Relaxed structures from a DFT study of an O vacancy holding one H in amorphous InGaZnO4 of low density (4.75 g/cm³)

They can include metastable forms and reference structures, such as a clean host or a free molecule. Learned potentials proposed many of the starting structures, and made any amorphous part.

A periodic cell (Ga24HIn24O95Zn24, charge +1), relaxed in r2SCAN:
168
Lattice="13.7735 0 0 0 13.7735 0 0 0 13.7735" pbc="T T T"
Ga 13.143 1.65 0.13
O 3.428 9.695 0.119
O 0.91 12.254 0.136
O 11.998 0.214 0.199
O 8.629 2.231 0.361
O 5.731 7.764 0.405
O 2.572 6.979 0.455
O 5.509 2.787 0.561
Ga 1.89 10.754 0.635
Ga 2.66 5.15 0.701
O 9.914 5.371 0.697
In 10.57 8.953 0.673
Zn 12.665 12.135 0.689
Zn 4.746 1.061 0.883
Ga 7.478 7.192 0.876
O 6.779 10.878 0.93
Zn 6.957 12.729 0.918
O 3.058 0.243 0.994
O 12.436 5.028 1.408
O 7.296 5.393 1.487
O 8.909 13.464 1.559
In 4.061 7.735 1.659
O 13.219 2.169 1.883
Zn 5.644 4.184 1.924
O 4.101 5.321 1.933
O 1.569 4.527 2.148
O 6.189 0.355 2.17
Ga 10.932 5.833 2.188
In 8.014 1.502 2.304
Ga 13.627 3.935 2.327
O 11.036 7.634 2.306
O 9.768 10.12 2.251
O 2.398 11.365 2.298
Zn 7.567 10.015 2.428
O 11.915 12.561 2.471
O 7.691 8.048 2.628
O 4.936 9.473 2.832
Zn 12.712 0.477 2.909
In 9.973 12.07 2.91
In 2.424 13.531 2.876
O 7.091 3.197 3.064
Zn 8.109 4.891 3.251
Ga 3.842 10.872 3.28
O 3.18 7.456 3.502
Zn 9.969 8.597 3.489
O 3.745 1.398 3.618
O 10.033 4.966 3.559
O 0.635 0.016 3.734
In 2.675 5.465 3.679
Ga 5.279 0.363 3.803
O 4.213 12.601 3.907
O 13.02 4.212 4.021
O 8.003 11.095 4.026
O 9.452 2.068 4.18
Ga 7.5 7.591 4.433
In 11.152 3.486 4.525
O 6.934 5.893 4.49
O 4.009 4.134 4.615
O 12.093 1.317 4.684
In 4.405 8.572 4.74
O 6.781 0.62 4.804
O 9.745 12.956 4.814
Zn 7.617 2.457 4.888
Ga 3.271 2.505 5.05
O 3.359 10.315 5.022
Zn 7.769 12.79 5.008
O 9.08 8.321 5.08
Ga 10.415 0.78 5.227
O 1.465 2.571 5.402
O 1.488 5.759 5.388
In 0.355 0.782 5.635
O 6.454 8.732 5.588
In 5.503 4.977 5.76
In 0.241 4.218 5.934
In 8.217 10.062 5.917
Zn 3.24 11.962 5.889
O 4.399 7.037 6.103
O 6.786 3.41 6.189
O 1.964 13.37 6.324
O 4.115 1.694 6.459
O 11.943 3.795 6.452
Zn 2.656 6.453 6.711
O 7.444 11.9 6.728
O 10.232 1.444 6.972
Zn 5.822 2.148 7.216
O 4.351 12.726 7.325
Ga 3.198 0.422 7.428
O 13.301 1.399 7.498
In 5.835 7.767 7.478
Ga 11.732 2.379 7.615
O 3.572 4.82 7.613
O 6.075 5.598 7.646
O 9.312 9.967 7.693
Ga 6.107 12.769 7.753
O 6.867 0.664 7.912
Zn 8.739 0.904 8.036
O 0.692 4.128 8.079
O 7.72 7.508 8.267
O 2.076 7.021 8.506
Zn 0.895 2.051 8.725
Ga 2.17 5.076 8.863
Ga 7.439 5.789 8.872
O 4.91 8.945 8.873
In 8.568 11.483 8.86
O 2.53 1.123 8.952
O 5.697 3.007 8.965
Ga 4.892 4.658 9.013
Zn 8.972 8.64 9.068
O 6.533 11.826 9.244
O 9.542 13.216 9.191
O 11.518 3.08 9.361
O 8.885 4.98 9.487
Zn 3.342 8.18 9.642
In 13.168 4.505 9.747
O 12.477 6.445 9.829
O 8.442 1.851 9.9
Ga 6.533 1.925 10.138
O 3.408 4.375 10.138
O 6.022 5.75 10.132
Zn 9.699 3.386 10.176
In 0.557 7.614 10.17
In 6.02 10.096 10.231
O 8.222 10.016 10.381
O 5.421 0.478 10.518
O 0.272 2.661 10.498
O 1.161 5.509 10.472
Zn 3.482 1.084 10.584
O 1.975 9.071 10.626
Ga 9.332 0.375 10.729
O 9.43 7.647 10.737
O 12.842 9.133 10.946
Zn 12.331 1.989 11.063
In 11.41 7.665 11.082
Zn 8.833 5.846 11.237
O 3.582 7.066 11.4
O 10.793 1.071 11.552
Ga 2.831 5.332 11.616
O 6.585 2.824 11.824
O 6.255 8.648 11.765
Zn 8.251 8.8 11.939
O 5.332 11.222 11.857
Ga 5.018 13.01 11.87
O 3.169 13.258 11.87
O 9.893 4.308 11.971
In 5.605 6.618 12.025
O 3.477 2.275 12.086
Zn 1.56 2.795 12.081
H 0.619 7.3 12.171
O 8.487 13.71 12.299
Ga 4.917 3.245 12.623
In 2.22 8.302 12.625
O 7.548 6.01 12.682
O 12.526 3.01 12.805
O 4.442 5.002 12.78
Ga 12.98 9.358 12.798
Zn 7.182 1.321 12.896
O 0.868 1.215 12.976
O 1.825 4.51 12.968
O 11.787 7.812 13.122
In 11.483 4.642 13.348
Ga 2.04 13.609 13.268
In 5.51 9.854 13.448
O 5.869 13.728 13.363
In 10.037 0.557 13.574
In 8.283 4.292 13.658
O 0.777 9.459 13.716
O 11.853 10.52 13.701
O 8.649 8.397 13.767

A periodic cell (Ga24HIn24O95Zn24, charge +1), relaxed in HSE06:
168
Lattice="13.7735 0 0 0 13.7735 0 0 0 13.7735" pbc="T T T"
O 8.609 2.304 0.128
O 3.405 9.659 0.147
O 0.876 12.204 0.123
O 11.961 0.241 0.18
Ga 13.138 1.644 0.208
O 5.654 2.711 0.532
O 2.525 6.979 0.504
O 5.7 7.788 0.46
In 10.533 9.04 0.65
Zn 4.663 1.021 0.717
O 9.957 5.355 0.734
Ga 1.856 10.72 0.662
Zn 12.618 12.165 0.684
Ga 2.542 5.166 0.804
Zn 6.936 12.696 0.824
O 6.725 10.855 0.909
O 3 0.216 0.974
Ga 7.434 7.311 0.969
O 7.301 5.466 1.392
O 12.443 5.074 1.476
O 8.774 13.583 1.473
Zn 5.637 4.282 1.743
In 4.004 7.788 1.672
In 7.565 1.625 1.821
O 4.04 5.275 1.94
O 13.223 2.164 1.953
O 6.005 0.28 2.104
O 1.49 4.559 2.248
Ga 10.953 5.953 2.192
O 9.73 10.249 2.215
O 11.028 7.755 2.275
O 2.366 11.35 2.306
Ga 13.556 3.928 2.435
Zn 7.553 10.104 2.447
O 11.858 12.615 2.452
O 7.686 8.134 2.666
O 4.873 9.485 2.88
In 9.905 12.219 2.873
In 2.418 13.531 2.867
Zn 12.744 0.449 3.035
O 7.167 3.249 2.956
Zn 8.134 4.961 3.164
Ga 3.777 10.873 3.334
O 3.199 7.43 3.522
Zn 9.99 8.745 3.478
O 3.701 1.409 3.621
O 10.015 5.224 3.61
In 2.659 5.469 3.743
Ga 5.214 0.357 3.797
O 0.688 13.733 3.795
O 4.151 12.601 3.942
O 7.987 11.165 4.046
O 12.96 4.219 4.127
O 6.962 5.944 4.426
O 9.646 2.328 4.465
Ga 7.536 7.64 4.461
Zn 7.712 2.409 4.715
In 11.045 3.82 4.736
O 3.974 4.142 4.676
O 9.681 13.164 4.723
O 6.707 0.658 4.777
O 12.235 1.144 4.835
In 4.392 8.573 4.77
Zn 7.759 12.874 5.016
Ga 3.251 2.494 5.07
O 9.097 8.42 5.065
O 3.329 10.299 5.074
Ga 10.505 0.883 5.292
O 1.454 2.544 5.449
O 1.47 5.746 5.44
In 5.588 4.948 5.65
O 6.459 8.736 5.616
In 0.375 0.726 5.713
In 8.174 10.124 5.913
O 6.821 3.358 6.019
In 0.263 4.187 6.004
Zn 3.21 11.934 5.97
O 4.396 7.041 6.11
O 1.95 13.331 6.443
O 4.111 1.66 6.453
O 11.971 3.85 6.591
O 7.458 11.972 6.738
Zn 2.663 6.441 6.754
O 10.322 1.39 7.09
Zn 5.875 2.124 7.074
O 4.373 12.726 7.364
Ga 3.217 0.418 7.475
O 6.076 5.525 7.548
In 5.845 7.695 7.481
O 13.351 1.417 7.58
Ga 11.785 2.373 7.696
O 3.523 4.839 7.672
O 9.267 9.955 7.671
Ga 6.12 12.766 7.805
O 6.874 0.683 8.022
Zn 8.793 0.849 8.063
O 0.704 4.138 8.143
O 7.741 7.397 8.213
O 2.064 7.027 8.554
Zn 0.925 2.064 8.8
O 5.706 2.975 8.841
Ga 7.429 5.67 8.784
Ga 2.169 5.081 8.939
O 4.947 8.876 8.888
In 8.585 11.426 8.901
O 2.562 1.14 8.988
Ga 4.864 4.59 8.978
Zn 8.958 8.574 9.001
O 6.559 11.765 9.247
O 9.59 13.129 9.197
O 11.576 3.091 9.433
O 8.872 4.862 9.404
Zn 3.36 8.155 9.674
In 13.198 4.515 9.797
Ga 6.52 1.782 9.923
O 8.483 1.777 9.905
O 12.524 6.455 9.859
O 5.987 5.737 10.011
Zn 9.731 3.326 10.198
O 3.421 4.314 10.181
In 0.588 7.612 10.19
In 6.031 10.04 10.231
O 5.374 0.382 10.445
O 8.205 9.931 10.355
O 1.193 5.51 10.541
Zn 3.475 1.065 10.632
O 0.316 2.687 10.573
Ga 9.42 0.32 10.708
O 9.496 7.635 10.674
O 2.01 9.05 10.674
O 12.878 9.152 10.95
Zn 12.38 2.005 11.132
Zn 8.932 5.821 11.088
In 11.453 7.695 11.074
O 3.604 7.032 11.456
O 10.802 1.111 11.555
O 6.532 2.701 11.626
Ga 2.903 5.292 11.666
O 6.251 8.601 11.779
O 5.293 11.157 11.832
Ga 4.974 12.939 11.813
O 10.01 4.375 11.946
In 5.653 6.558 11.929
Zn 8.251 8.686 11.91
O 3.135 13.213 11.877
O 3.515 2.195 12.195
Zn 1.591 2.764 12.161
H 0.594 7.291 12.196
O 8.556 13.615 12.253
O 7.595 5.965 12.479
Zn 7.215 1.219 12.6
Ga 4.998 3.187 12.556
O 4.577 4.941 12.733
In 2.198 8.267 12.651
Ga 12.971 9.382 12.804
O 12.552 3.016 12.887
O 0.838 1.19 13.017
O 1.905 4.481 13.021
O 11.747 7.875 13.11
Ga 1.984 13.556 13.259
O 5.878 13.709 13.262
In 11.527 4.641 13.406
In 5.476 9.814 13.433
In 10.016 0.598 13.561
In 8.362 4.398 13.567
O 0.755 9.427 13.743
O 11.832 10.556 13.67
O 8.637 8.378 13.768
